Relaxed surfaces of ScSeInTe (R3m)

Miller indices refer to the conventional cell with roughly a = 4.0 Å, c = 22.8 Å. A slab's termination, or an adsorbate's site, needn't be the most stable one. Unless it was free, the lattice is the bulk crystal's, which may come from another functional.

A (0001) slab (4 In, 4 Sc, 4 Se and 4 Te atoms), relaxed in r2SCAN with the first 6 atoms held:
16
Lattice="4.0769 0 0 0 7.0614 0 0 0 30.5791" pbc="T T F"
Te 0 0 12.956
Te 2.038 3.531 12.956
In 0 2.354 15.29
In 2.038 5.884 15.29
Se 2.038 1.177 17.62
Se 0 4.708 17.62
In 0 0.102 7.91
Se 2.038 5.919 9.749
Se 0 2.334 9.794
Sc 2.038 1.192 11.192
Sc 0 4.69 11.21
Sc 2.038 3.534 19.002
Sc 0 7.058 19.092
Te 0 2.385 20.805
Te 2.038 5.844 20.789
In 2.038 1.106 22.787

A (11-20) slab (7 In, 7 Sc, 7 Se and 7 Te atoms), relaxed in r2SCAN:
28
Lattice="7.0614 0 0 2.3538 7.8396 0 0 0 27.1307" pbc="T T F"
Te 2.254 1.399 7.044
In 4.109 3.78 7.307
Se 7.327 6.464 7.565
Sc 0.012 0.025 7.926
In 8.325 4.218 9.119
Sc 3.595 0.052 9.381
Te 5.854 2.041 9.419
Se 3.623 6.478 9.684
Te 2.396 1.854 11.477
Se 7.11 6.559 11.515
Sc 7.095 0.132 11.615
In 4.718 4.269 11.597
Sc 3.573 0.119 13.565
Te 5.907 1.903 13.565
In 1.244 4.14 13.565
Se 3.551 6.559 13.565
Sc 7.095 0.132 15.515
In 4.718 4.269 15.533
Se 7.11 6.559 15.616
Te 2.396 1.854 15.654
Se 3.623 6.478 17.446
Sc 3.595 0.052 17.75
Te 5.854 2.041 17.712
In 8.325 4.218 18.011
Sc 0.012 0.025 19.205
Se 7.327 6.464 19.566
In 4.109 3.78 19.823
Te 2.254 1.399 20.087

A (0001) slab (2 In, 2 Sc, 2 Se and 2 Te atoms), relaxed in r2SCAN with the first 3 atoms held:
8
Lattice="4.0769 0 0 -2.0384 3.5307 0 0 0 28.2491" pbc="T T F"
In 0 0 12.96
Se 0 2.354 15.29
Sc 2.038 1.177 16.699
Se 0 0 7.829
Sc 0 2.354 9.024
Te 2.038 1.177 10.956
Te 0 0 18.544
In 0 2.354 20.701

A (10-14) slab (5 In, 5 Sc, 5 Se and 5 Te atoms), relaxed in r2SCAN with the first 4 atoms held:
20
Lattice="4.0769 0 0 0 9.1444 0 0 0 27.3902" pbc="T T F"
Se 0 0.04 13.504
In 2.038 6.581 13.694
Sc 2.038 1.854 13.787
Te 0 3.975 13.886
In 2.038 2.712 7.551
Te 0 0.119 7.759
Se 0 5.475 7.764
Sc 2.038 7.193 8.11
In 0 4.878 10.615
Se 2.038 7.409 10.693
Sc 0 0.129 10.787
Te 2.038 2.233 10.776
Se 2.038 1.738 16.466
Sc 0 3.43 16.74
Te 2.038 5.671 17.071
In 0 7.774 18.112
In 2.038 0.838 19.288
Se 0 3.059 19.463
Sc 2.038 4.89 19.799
Te 0 6.576 20.868

A (10-17) slab (12 In, 12 Sc, 12 Se and 12 Te atoms), relaxed in r2SCAN with the first 18 atoms held:
48
Lattice="8.1538 0 0 -2.0384 11.3723 0 0 0 29.5035" pbc="T T F"
In 2.038 2.003 12.318
In 6.115 2.003 12.318
Te 2.038 10.914 13.197
Te 6.115 10.914 13.197
Sc 0 8.844 13.665
Sc 4.077 8.844 13.665
Se 2.038 7.02 13.875
Se 6.115 7.02 13.875
In 0 4.561 14.752
In 4.077 4.561 14.752
Te 2.038 2.1 15.631
Te 6.115 2.1 15.631
Sc 0 0.029 16.099
Sc 4.077 0.029 16.099
Se 0 9.577 16.309
Se 4.077 9.577 16.309
In 2.038 7.119 17.186
In 6.115 7.119 17.186
In 0.007 7.79 7.657
Te 2.045 5.557 8.318
Te 6.118 5.553 8.316
Sc 0.008 3.685 9.197
Sc 4.079 3.653 9.189
Se 2.057 1.895 9.314
Se 6.105 1.885 9.314
In 2.049 10.861 9.663
In 6.092 10.779 9.792
Te 0.004 8.346 10.747
Te 4.073 8.342 10.745
Sc 2.057 6.326 11.221
Sc 6.098 6.331 11.217
Se -0.001 4.519 11.637
Se 4.077 4.501 11.623
Te 4.076 4.642 17.939
Te 0.001 4.646 17.985
Sc 2.008 2.505 18.505
Sc 6.144 2.51 18.507
Se -0.005 0.732 18.724
Se 4.08 0.759 18.761
In 4.106 9.497 19.68
In -0.01 9.453 19.77
Sc 0.005 5.082 20.708
Sc 4.074 5.098 20.653
Te 2.027 7.166 20.758
Te 6.129 7.167 20.758
Se 2.082 3.335 21.118
Se 6.072 3.342 21.12
In 4.078 1.221 21.725
